Relaxed crystal structures

La2Sc2O5 (Imma), relaxed in r2SCAN:
{"group": "Imma", "cell": {"a": 5.679, "b": 16.075, "c": 5.738}, "sites": [["La", "8h", 0, 0.1278, 0.4915], ["Sc", "4a", 0, 0, 0], ["Sc", "4e", 0, 0.25, 0.9809], ["O", "4c", 0.25, 0.25, 0.25], ["O", "8g", 0.25, 0.0313, 0.25], ["O", "8h", 0, 0.1257, 0.9067]]}

LiRu3Al4 (Pmmm), relaxed in r2SCAN:
{"group": "Pmmm", "cell": {"a": 3.028, "b": 4.193, "c": 8.464}, "sites": [["Li", "1a", 0, 0, 0], ["Ru", "1c", 0, 0, 0.5], ["Ru", "2r", 0, 0.5, 0.2377], ["Al", "1f", 0.5, 0.5, 0], ["Al", "1h", 0.5, 0.5, 0.5], ["Al", "2s", 0.5, 0, 0.2644]]}

LiRu3Al4 (Pmmm), relaxed in LDA:
{"group": "Pmmm", "cell": {"a": 2.994, "b": 4.151, "c": 8.376}, "sites": [["Li", "1a", 0, 0, 0], ["Ru", "1c", 0, 0, 0.5], ["Ru", "2r", 0, 0.5, 0.2383], ["Al", "1f", 0.5, 0.5, 0], ["Al", "1h", 0.5, 0.5, 0.5], ["Al", "2s", 0.5, 0, 0.263]]}

Tm13In2 (P-1), relaxed in r2SCAN:
{"group": "P-1", "cell": {"a": 6.626, "b": 8.372, "c": 8.73, "alpha": 66.76, "beta": 78.74, "gamma": 82.81}, "sites": [["Tm", "1a", 0, 0, 0], ["Tm", "2i", 0.1188, 0.4836, 0.7408], ["Tm", "2i", 0.2004, 0.2242, 0.1533], ["Tm", "2i", 0.2554, 0.9415, 0.5789], ["Tm", "2i", 0.3091, 0.658, 0.9727], ["Tm", "2i", 0.368, 0.411, 0.3913], ["Tm", "2i", 0.4852, 0.1449, 0.7949], ["In", "2i", 0.0622, 0.7681, 0.3774]]}

Tm13In2 (C2/m), relaxed in r2SCAN:
{"group": "C2/m", "cell": {"a": 12.511, "b": 10.562, "c": 13.053, "beta": 93.54}, "sites": [["In", "4i", 0.1651, 0, 0.92], ["In", "4i", 0.773, 0, 0.7217], ["Tm", "4i", 0.364, 0, 0.519], ["Tm", "4i", 0.5721, 0, 0.1135], ["Tm", "4i", 0.9605, 0, 0.3121], ["Tm", "8j", 0.1722, 0.3385, 0.9203], ["Tm", "8j", 0.3682, 0.3354, 0.5241], ["Tm", "8j", 0.5597, 0.3394, 0.1201], ["Tm", "8j", 0.7677, 0.3297, 0.7205], ["Tm", "8j", 0.9587, 0.3424, 0.3192]]}

Ce4Pd3Sb8 (P-4m2), relaxed in r2SCAN:
{"group": "P-4m2", "cell": {"a": 4.458, "c": 19.69}, "sites": [["Ce", "2g", 0, 0.5, 0.1257], ["Ce", "2g", 0, 0.5, 0.6162], ["Pd", "1a", 0, 0, 0], ["Pd", "1b", 0.5, 0.5, 0], ["Pd", "1c", 0.5, 0.5, 0.5], ["Sb", "2e", 0, 0, 0.2537], ["Sb", "2f", 0.5, 0.5, 0.2543], ["Sb", "2g", 0, 0.5, 0.429], ["Sb", "2g", 0, 0.5, 0.9227]]}

LiRu3Al4 (Im-3m), relaxed in r2SCAN:
{"group": "Im-3m", "cell": {"a": 5.965}, "sites": [["Li", "2a", 0, 0, 0], ["Ru", "6b", 0, 0.5, 0.5], ["Al", "8c", 0.25, 0.25, 0.25]]}

LiRu3Al4 (P4/mmm), no spin, relaxed in r2SCAN:
{"group": "P4/mmm", "cell": {"a": 6.01, "c": 3.023}, "sites": [["Li", "1a", 0, 0, 0], ["Ru", "1c", 0.5, 0.5, 0], ["Ru", "2f", 0, 0.5, 0], ["Al", "4k", 0.2659, 0.2659, 0.5]]}
